Relaxed structures: CaRhNiSi2

Films of CaRhNiSi2 with (100) faces were cut to different thicknesses. Each has the bulk's composition, and bare surfaces. The in-plane lattice was held at the bulk's, and all atoms relaxed.

CaRhNiSi2 (I-4m2), relaxed in PBEsol:
{"group": "I-4m2", "cell": {"a": 3.956, "c": 9.95}, "sites": [["Ca", "2a", 0, 0, 0], ["Ni", "2c", 0, 0.5, 0.25], ["Rh", "2d", 0, 0.5, 0.75], ["Si", "4e", 0, 0, 0.3757]]}

CaRhNiSi2 (I-4m2), relaxed in r2SCAN+rVV10:
{"group": "I-4m2", "cell": {"a": 3.97, "c": 9.962}, "sites": [["Ca", "2a", 0, 0, 0], ["Ni", "2c", 0, 0.5, 0.25], ["Rh", "2d", 0, 0.5, 0.75], ["Si", "4e", 0, 0, 0.3752]]}

The (100) surface of CaRhNiSi2 (I-4m2), 4.0 Å film, relaxed in r2SCAN:
10
Lattice="3.9845 0 0 0 9.9769 0 0 0 14.9783" pbc="T T F"
Si 1.992 8.841 6.216
Rh 0 7.658 6.393
Si 1.992 1.358 6.614
Ca 1.992 4.771 6.565
Ni 0 2.315 7.005
Ni 1.992 7.303 7.973
Si 0 6.347 8.364
Ca 0 9.759 8.413
Rh 1.992 2.669 8.585
Si 0 3.852 8.763

The (100) surface of CaRhNiSi2 (I-4m2), 4.0 Å film, relaxed in PBEsol:
10
Lattice="3.9561 0 0 0 9.9502 0 0 0 14.9783" pbc="T T F"
Si 1.978 8.804 6.24
Rh 0 7.619 6.446
Si 1.978 1.334 6.564
Ca 1.978 4.803 6.583
Ni 0 2.315 6.95
Ni 1.978 7.29 8.028
Si 0 6.309 8.414
Ca 0 9.778 8.396
Rh 1.978 2.644 8.532
Si 0 3.829 8.738

The (100) surface of CaRhNiSi2 (I-4m2), 4.0 Å film, relaxed in r2SCAN+rVV10:
10
Lattice="3.9706 0 0 0 9.9608 0 0 0 14.9783" pbc="T T F"
Si 1.985 8.827 6.215
Rh 0 7.636 6.397
Si 1.985 1.355 6.602
Ca 1.985 4.766 6.557
Ni 0 2.318 6.998
Ni 1.985 7.298 7.98
Si 0 6.336 8.377
Ca 0 9.746 8.422
Rh 1.985 2.656 8.581
Si 0 3.847 8.763

The (100) surface of CaRhNiSi2 (I-4m2), 5.9 Å film, relaxed in r2SCAN:
15
Lattice="3.9845 0 0 0 9.9769 0 0 0 16.9566" pbc="T T F"
Si 1.992 1.316 6.442
Ca 1.992 5.015 6.395
Si 1.992 8.697 6.384
Rh 0 7.56 6.61
Ni 0 2.336 6.746
Rh 1.992 2.563 8.478
Si 0 3.802 8.478
Si 0 6.231 8.478
Ni 1.992 7.43 8.478
Ca 0 9.94 8.478
Ni 0 2.336 10.211
Rh 0 7.56 10.346
Si 1.992 1.316 10.515
Ca 1.992 5.015 10.562
Si 1.992 8.697 10.573

The (100) surface of CaRhNiSi2 (I-4m2), 5.9 Å film, relaxed in PBEsol:
15
Lattice="3.9561 0 0 0 9.9502 0 0 0 16.9566" pbc="T T F"
Ca 1.978 5.007 6.424
Si 1.978 8.693 6.401
Si 1.978 1.29 6.451
Rh 0 7.537 6.613
Ni 0 2.331 6.743
Rh 1.978 2.547 8.478
Si 0 3.793 8.478
Si 0 6.212 8.478
Ni 1.978 7.42 8.478
Ca 0 9.913 8.478
Ni 0 2.331 10.213
Rh 0 7.537 10.344
Si 1.978 1.29 10.506
Ca 1.978 5.007 10.532
Si 1.978 8.693 10.556

The (100) surface of CaRhNiSi2 (I-4m2), 5.9 Å film, relaxed in r2SCAN+rVV10:
15
Lattice="3.9706 0 0 0 9.9608 0 0 0 16.9566" pbc="T T F"
Si 1.985 1.313 6.438
Ca 1.985 5.003 6.391
Si 1.985 8.689 6.386
Rh 0 7.546 6.613
Ni 0 2.336 6.746
Rh 1.985 2.554 8.478
Si 0 3.797 8.478
Si 0 6.217 8.478
Ni 1.985 7.421 8.478
Ca 0 9.926 8.478
Ni 0 2.336 10.211
Rh 0 7.546 10.343
Si 1.985 1.313 10.519
Ca 1.985 5.003 10.566
Si 1.985 8.689 10.57

The (100) surface of CaRhNiSi2 (I-4m2), 7.9 Å film, relaxed in r2SCAN:
20
Lattice="3.9845 0 0 0 9.9769 0 0 0 18.935" pbc="T T F"
Si 1.992 8.66 6.328
Si 1.992 1.374 6.399
Ca 1.992 4.992 6.426
Rh 0 7.539 6.6
Ni 0 2.367 6.753
Ca 0 9.961 8.334
Rh 1.992 2.53 8.506
Si 0 3.767 8.538
Si 0 6.232 8.492
Ni 1.992 7.45 8.468
Si 1.992 1.244 10.442
Rh 0 7.519 10.429
Si 1.992 8.755 10.397
Ni 0 2.462 10.467
Ca 1.992 4.972 10.601
Ni 1.992 7.355 12.182
Rh 1.992 2.55 12.335
Ca 0 0.003 12.509
Si 0 6.363 12.536
Si 0 3.672 12.607

The (100) surface of CaRhNiSi2 (I-4m2), 7.9 Å film, relaxed in PBEsol:
20
Lattice="3.9561 0 0 0 9.9502 0 0 0 18.935" pbc="T T F"
Si 1.978 1.333 6.423
Si 1.978 8.678 6.364
Ca 1.978 4.975 6.463
Rh 0 7.523 6.607
Ni 0 2.355 6.762
Ca 0 9.936 8.363
Rh 1.978 2.518 8.509
Si 0 3.761 8.543
Si 0 6.21 8.491
Ni 1.978 7.437 8.464
Si 1.978 1.234 10.444
Rh 0 7.493 10.426
Si 1.978 8.736 10.392
Ni 0 2.462 10.471
Ca 1.978 4.961 10.572
Ni 1.978 7.331 12.173
Rh 1.978 2.548 12.328
Ca 0 0 12.472
Si 0 6.308 12.512
Si 0 3.703 12.571

The (100) surface of CaRhNiSi2 (I-4m2), 7.9 Å film, relaxed in r2SCAN+rVV10:
20
Lattice="3.9706 0 0 0 9.9608 0 0 0 18.935" pbc="T T F"
Si 1.985 8.663 6.335
Si 1.985 1.369 6.402
Ca 1.985 4.969 6.421
Rh 0 7.527 6.6
Ni 0 2.367 6.759
Ca 0 9.947 8.343
Rh 1.985 2.522 8.513
Si 0 3.762 8.543
Si 0 6.216 8.487
Ni 1.985 7.44 8.463
Si 1.985 1.236 10.448
Rh 0 7.503 10.422
Si 1.985 8.743 10.392
Ni 0 2.46 10.472
Ca 1.985 4.967 10.592
Ni 1.985 7.347 12.176
Rh 1.985 2.547 12.335
Si 0 6.349 12.533
Ca 0 9.95 12.514
Si 0 3.682 12.6
